Relaxed structures: Pm-3m BaMoO3(100) on P4/nmm LaCuOSe(102)

3 cells of BaMoO3(100) on 1 of LaCuOSe(102), with [010] along [010]; the film is strained by +0.3% and −1.5% in the plane and +0.6% along its normal. The learned potential PET-MAD placed the film on the substrate, for up to three pairs of terminations. DFT then relaxed up to 6 Å on each side of the interface, with the rest of the substrate held and the rest of the film rigid, and the same atoms of each slab alone.

The interface (9 Ba, 14 Cu, 14 La, 9 Mo, 41 O and 14 Se atoms), relaxed in r2SCAN+rVV10:
101
Lattice="4.0426 0 0 0 11.9122 0 0 0 44.8" pbc="T T F"
O 0 1.399 6.731
Se 4.042 9.895 7.089
Cu 0.002 7.51 7.249
La 4.041 3.62 7.407
La 2.017 0.488 7.479
Se 2.021 6.237 7.486
O 2.021 2.746 8.175
Cu 2.023 8.868 8.174
Cu 0.005 10.063 9.554
O 4.042 4.103 9.658
Se 0.002 0.611 10.113
La 4.042 6.408 10.281
La 2.019 3.207 10.528
Se 2.024 8.999 10.639
O 2.022 5.494 11.111
Cu 2.024 11.438 11.091
Cu 0 0.937 12.589
O 0 6.893 12.589
Se 0 3.389 13.075
La 0 9.172 13.234
La 2.021 5.986 13.427
Se 2.021 11.77 13.586
Cu 2.021 2.309 14.073
O 2.021 8.265 14.073
Cu 0 3.681 15.557
O 0 9.637 15.557
Se 0 6.133 16.044
La 0 0.004 16.203
La 2.021 8.729 16.396
Se 2.021 2.601 16.555
Cu 2.021 5.053 17.042
O 2.021 11.009 17.042
O 0 0.469 18.526
Cu 0 6.425 18.526
Se 0 8.876 19.013
La 0 2.748 19.172
La 2.021 11.473 19.365
Se 2.021 5.345 19.524
O 2.021 1.84 20.011
Cu 2.021 7.797 20.011
O 4.041 3.234 21.485
Cu 4.033 9.132 21.494
Se 4.037 11.616 21.94
La 4.037 5.501 22.152
La 2.02 2.308 22.333
Se 2.013 8.058 22.546
Cu 2.015 10.486 22.757
O 2.017 4.601 22.973
Cu 4.012 11.901 24.415
O 4.03 5.996 24.547
Se 0.015 2.416 24.937
La 2.014 5.021 25.302
La 4.015 8.261 25.263
Se 1.992 10.809 25.31
Cu 2.038 1.387 25.795
O 1.992 7.343 25.939
O 1.957 1.136 27.896
O 1.953 5.142 27.894
O 3.987 7.166 27.911
Mo 1.937 3.094 28.017
O 3.969 3.133 28.028
Mo 1.967 7.147 27.971
Mo 1.962 11.04 27.979
O 3.982 11.045 27.989
O 1.961 9.092 28.051
Ba 3.975 1.147 29.911
Ba 3.976 5.146 29.895
Ba 3.982 9.105 29.948
O 1.956 3.212 30.021
O 1.959 7.096 30.017
O 1.958 11.114 30.012
O 1.956 1.178 31.998
Mo 1.957 3.162 32.012
O 3.978 3.16 32.008
O 1.957 5.148 32.021
Mo 1.958 7.126 32.008
O 3.979 7.126 32.011
O 1.958 9.11 32.002
Mo 1.958 11.1 32
O 3.979 11.099 32.005
Ba 3.976 1.172 34.002
O 1.959 3.161 34.001
Ba 3.976 5.142 34.002
O 1.959 7.132 34.001
Ba 3.976 9.113 34.002
O 1.959 11.103 34.001
Mo 1.957 3.158 36.044
Mo 1.957 7.129 36.044
Mo 1.957 11.099 36.044
O 1.96 1.172 36.059
O 3.981 3.158 36.066
O 1.96 5.143 36.059
O 3.981 7.129 36.066
O 1.96 9.113 36.059
O 3.981 11.1 36.066
Ba 3.981 1.173 37.994
Ba 3.981 5.143 37.994
Ba 3.981 9.114 37.994
O 1.958 3.157 38.064
O 1.958 7.127 38.064
O 1.958 11.098 38.064

The strained slab of Pm-3m BaMoO3(100) alone (9 Ba, 9 Mo and 27 O atoms), relaxed in r2SCAN+rVV10:
45
Lattice="4.0426 0 0 0 11.9122 0 0 0 24" pbc="T T F"
O 1.942 1.186 6.956
Mo 1.942 3.171 7.048
O 3.962 3.171 6.983
O 1.942 5.157 6.956
Mo 1.942 7.142 7.048
O 3.962 7.142 6.983
O 1.942 9.128 6.956
Mo 1.942 11.112 7.048
O 3.962 11.112 6.983
Ba 3.962 1.186 8.917
Ba 3.962 5.157 8.917
Ba 3.962 9.127 8.917
O 1.942 3.171 9.007
O 1.942 7.142 9.007
O 1.942 11.113 9.007
O 1.942 1.186 11.006
Mo 1.941 3.171 11.02
O 3.963 3.171 11.008
O 1.942 5.157 11.006
Mo 1.941 7.142 11.02
O 3.963 7.142 11.008
O 1.942 9.127 11.006
Mo 1.941 11.113 11.02
O 3.963 11.112 11.008
Ba 3.96 1.184 13.002
O 1.943 3.173 13.001
Ba 3.96 5.154 13.002
O 1.943 7.144 13.001
Ba 3.96 9.125 13.002
O 1.943 11.115 13.001
Mo 1.941 3.17 15.045
Mo 1.941 7.141 15.045
Mo 1.941 11.111 15.045
O 1.944 1.184 15.06
O 3.965 3.17 15.066
O 1.944 5.154 15.06
O 3.965 7.141 15.066
O 1.944 9.125 15.06
O 3.965 11.111 15.066
Ba 3.965 1.185 16.994
Ba 3.965 5.155 16.994
Ba 3.965 9.126 16.994
O 1.942 3.169 17.065
O 1.942 7.139 17.065
O 1.942 11.11 17.065

The interface (9 Ba, 14 Cu, 14 La, 9 Mo, 41 O and 14 Se atoms), relaxed in r2SCAN+rVV10:
101
Lattice="4.0426 0 0 0 11.9122 0 0 0 44.8" pbc="T T F"
O 0 1.399 6.647
Se 4.042 9.895 7.005
Cu 0.002 7.51 7.165
La 4.041 3.62 7.324
La 2.017 0.488 7.396
Se 2.021 6.237 7.402
O 2.021 2.746 8.091
Cu 2.023 8.868 8.091
Cu 0.005 10.063 9.47
O 4.042 4.103 9.574
Se 0.002 0.611 10.029
La 4.042 6.408 10.197
La 2.019 3.207 10.444
Se 2.024 8.999 10.555
O 2.022 5.494 11.028
Cu 2.024 11.438 11.008
Cu 0 0.937 12.505
O 0 6.893 12.505
Se 0 3.389 12.991
La 0 9.172 13.151
La 2.021 5.986 13.344
Se 2.021 11.77 13.503
Cu 2.021 2.309 13.989
O 2.021 8.265 13.989
Cu 0 3.681 15.474
O 0 9.637 15.474
Se 0 6.133 15.96
La 0 0.004 16.119
La 2.021 8.729 16.312
Se 2.021 2.601 16.472
Cu 2.021 5.053 16.958
O 2.021 11.009 16.958
O 0 0.469 18.442
Cu 0 6.425 18.442
Se 0 8.876 18.929
La 0 2.748 19.088
La 2.021 11.473 19.281
Se 2.021 5.345 19.44
O 2.021 1.84 19.927
Cu 2.021 7.797 19.927
O 4.042 3.212 21.433
Cu 0.007 9.237 21.381
Se 0.001 11.649 21.876
La 4.042 5.464 22.075
La 2.02 2.323 22.299
Se 2.026 8.087 22.339
Cu 2.023 10.569 22.82
O 2.02 4.612 22.919
Cu 4.039 0.096 24.4
O 0.002 6.036 24.444
La 0.01 8.357 24.752
Se 4.027 2.496 24.967
La 2.018 5.215 25.314
Se 2.018 10.826 25.253
O 2.03 7.522 25.713
Cu 1.998 1.333 25.929
O 1.987 5.137 27.841
O 1.988 1.205 27.998
Ba 4.009 11.156 28.034
Ba 4.01 3.133 28.146
Ba 3.993 7.223 28.12
O 1.976 9.202 28.172
O 1.985 3.195 30.043
Mo 1.983 5.177 30.015
O 4.005 5.189 30.007
O 1.982 7.174 30.044
Mo 1.985 1.217 30.08
O 4.006 1.209 30.078
Mo 1.98 9.167 30.089
O 4.002 9.162 30.101
O 1.983 11.149 30.105
O 1.983 1.225 32.117
Ba 4.005 3.218 32.095
O 1.983 5.189 32.095
Ba 4.003 7.159 32.094
O 1.982 9.152 32.131
Ba 4.004 11.145 32.104
Mo 1.982 1.219 34.093
O 4.005 1.218 34.107
O 1.985 3.204 34.108
Mo 1.982 5.189 34.093
O 4.005 5.189 34.107
O 1.985 7.174 34.108
Mo 1.982 9.16 34.093
O 4.005 9.159 34.107
O 1.985 11.145 34.108
O 1.984 1.216 36.135
O 1.984 5.187 36.135
O 1.984 9.157 36.135
Ba 4.001 3.203 36.192
Ba 4.001 7.174 36.192
Ba 4.001 11.144 36.192
Mo 1.983 1.221 38.074
Mo 1.983 5.192 38.074
Mo 1.983 9.163 38.074
O 4.004 1.218 38.152
O 1.985 3.202 38.168
O 4.004 5.189 38.152
O 1.985 7.173 38.168
O 4.004 9.16 38.152
O 1.985 11.143 38.168

The strained slab of Pm-3m BaMoO3(100) alone (9 Ba, 9 Mo and 27 O atoms), relaxed in r2SCAN+rVV10:
45
Lattice="4.0426 0 0 0 11.9122 0 0 0 24" pbc="T T F"
O 1.979 1.242 6.945
O 1.979 5.213 6.945
O 1.979 9.183 6.945
Ba 3.999 3.227 7.001
Ba 4 7.198 7.001
Ba 3.999 11.169 7.001
Mo 1.978 1.242 8.955
O 3.999 1.242 8.959
O 1.978 3.227 8.951
Mo 1.978 5.213 8.955
O 3.999 5.213 8.959
O 1.978 7.198 8.951
Mo 1.978 9.183 8.955
O 3.999 9.183 8.959
O 1.978 11.169 8.95
O 1.977 1.242 11.016
Ba 3.998 3.228 11.005
O 1.977 5.213 11.016
Ba 3.998 7.198 11.005
O 1.977 9.184 11.016
Ba 3.998 11.169 11.005
Mo 1.977 1.243 12.991
O 3.999 1.242 13.004
O 1.98 3.228 13.005
Mo 1.977 5.213 12.991
O 3.999 5.213 13.004
O 1.98 7.198 13.005
Mo 1.977 9.184 12.991
O 3.999 9.183 13.004
O 1.98 11.169 13.005
O 1.979 1.24 15.032
O 1.979 5.21 15.032
O 1.979 9.181 15.032
Ba 3.996 3.227 15.09
Ba 3.996 7.198 15.09
Ba 3.996 11.168 15.09
Mo 1.978 1.245 16.971
O 3.998 1.242 17.05
Mo 1.978 5.216 16.971
O 3.998 5.213 17.05
Mo 1.978 9.187 16.971
O 3.998 9.184 17.05
O 1.979 3.226 17.065
O 1.979 7.197 17.065
O 1.979 11.167 17.065
